Relaxed structures: R-3 CrGeTe3(0001) on R-3m Ge4As2Te7(0001)

1 cell of CrGeTe3(0001) on 3 of Ge4As2Te7(0001), with [1-210] along [10-10]; the film is strained by +4.4% and +4.4% in the plane and −4.8% along its normal. The learned potential PET-MAD placed the film on the substrate, for up to three pairs of terminations. DFT then relaxed up to 6 Å on each side of the interface, with the rest of the substrate held and the rest of the film rigid, and the same atoms of each slab alone.

The interface (6 As, 8 Cr, 20 Ge and 45 Te atoms), relaxed in r2SCAN+rVV10:
79
Lattice="0 7.1746 0 -6.2134 -3.5873 0 0 0 60.48" pbc="T T F"
Te -6.212 -3.586 6.781
Te -4.141 0.001 6.781
Te -2.07 3.588 6.781
As -6.213 -1.195 8.318
As -2.07 -1.196 8.318
As -4.141 2.392 8.318
Te -4.138 -2.39 10.153
Te -6.209 1.198 10.153
Te -2.067 1.198 10.153
Ge -4.142 0 11.818
Ge 0 0 11.818
Ge -2.071 3.587 11.818
Te -2.071 -1.196 13.614
Te -4.142 2.392 13.614
Te 0 2.392 13.614
Ge -4.142 -2.392 15.327
Ge -2.071 1.196 15.327
Ge 0 4.783 15.327
Te -4.142 0 17.087
Te 0 0 17.087
Te -2.071 3.587 17.087
Ge -2.071 -1.196 18.848
Ge -4.142 2.392 18.848
Ge 0 2.392 18.848
Te -4.142 -2.392 20.56
Te -2.071 1.196 20.56
Te 0 4.783 20.56
Ge -4.142 0 22.356
Ge 0 0 22.356
Ge -2.071 3.587 22.356
Te -2.08 -1.187 24.029
Te -4.137 2.398 24.029
Te -0.003 2.387 24.029
As -4.146 -2.387 25.89
As -2.076 1.199 25.891
As -0.004 4.788 25.877
Te -4.167 0.015 27.4
Te -2.056 3.606 27.401
Te -0.003 7.158 27.401
Te -2.255 -1.069 30.604
Te -0.022 2.203 30.605
Te -3.974 2.501 30.605
Ge -0.013 4.799 31.077
Cr -4.154 -2.375 32.244
Cr -2.084 1.212 32.27
Ge -0.012 4.8 33.458
Te -6.211 -3.358 33.906
Te -3.978 -0.101 33.907
Te -2.274 3.511 33.906
Te -1.852 -1.069 37.235
Te -4.176 2.154 37.235
Te -0.223 2.555 37.235
Ge -4.155 -2.374 37.744
Cr -2.083 1.213 38.857
Cr -0.012 4.801 38.899
Ge -4.155 -2.374 40.012
Te -0.244 -0.091 40.521
Te -4.133 0.273 40.521
Te -1.873 3.459 40.521
Te -5.994 -1.069 43.833
Te -4.365 2.555 43.833
Te -2.105 5.742 43.833
Ge -2.083 1.213 44.343
Cr -4.155 -2.374 45.498
Cr -0.012 4.801 45.456
Ge -2.083 1.213 46.611
Te -4.386 -0.091 47.12
Te -6.016 3.459 47.12
Te -2.062 3.86 47.12
Te -2.294 -1.032 50.432
Te -0.034 2.154 50.432
Te -3.923 2.518 50.432
Ge -0.012 4.801 50.941
Cr -4.155 -2.374 52.055
Cr -2.083 1.213 52.096
Ge -0.012 4.801 53.21
Te -6.205 -3.315 53.719
Te -3.944 -0.128 53.719
Te -2.315 3.496 53.719

The strained slab of R-3 CrGeTe3(0001) alone (8 Cr, 8 Ge and 24 Te atoms), relaxed in r2SCAN+rVV10:
40
Lattice="0 7.1746 0 -6.2134 -3.5873 0 0 0 38.4" pbc="T T F"
Te -2.26 -1.064 7.641
Te -0.024 2.199 7.641
Te -3.967 2.504 7.641
Ge -0.013 4.8 8.106
Cr -4.155 -2.375 9.283
Cr -2.084 1.213 9.309
Ge -0.012 4.8 10.485
Te -6.21 -3.362 10.945
Te -3.982 -0.1 10.945
Te -2.272 3.514 10.944
Te -1.852 -1.07 14.257
Te -4.176 2.154 14.257
Te -0.223 2.554 14.257
Ge -4.155 -2.374 14.766
Cr -2.084 1.213 15.88
Cr -0.013 4.8 15.921
Ge -4.155 -2.374 17.035
Te -0.244 -0.092 17.544
Te -4.134 0.272 17.544
Te -1.874 3.458 17.544
Te -5.995 -1.07 20.856
Te -4.365 2.554 20.856
Te -2.105 5.741 20.856
Ge -2.084 1.213 21.365
Cr -4.155 -2.374 22.52
Cr -0.013 4.8 22.479
Ge -2.084 1.213 23.634
Te -4.386 -0.092 24.143
Te -6.016 3.458 24.143
Te -2.063 3.859 24.143
Te -2.294 -1.033 27.455
Te -0.034 2.154 27.455
Te -3.923 2.518 27.455
Ge -0.013 4.8 27.964
Cr -4.155 -2.374 29.077
Cr -2.084 1.213 29.119
Ge -0.013 4.8 30.233
Te -6.205 -3.315 30.742
Te -3.945 -0.129 30.742
Te -2.315 3.495 30.742
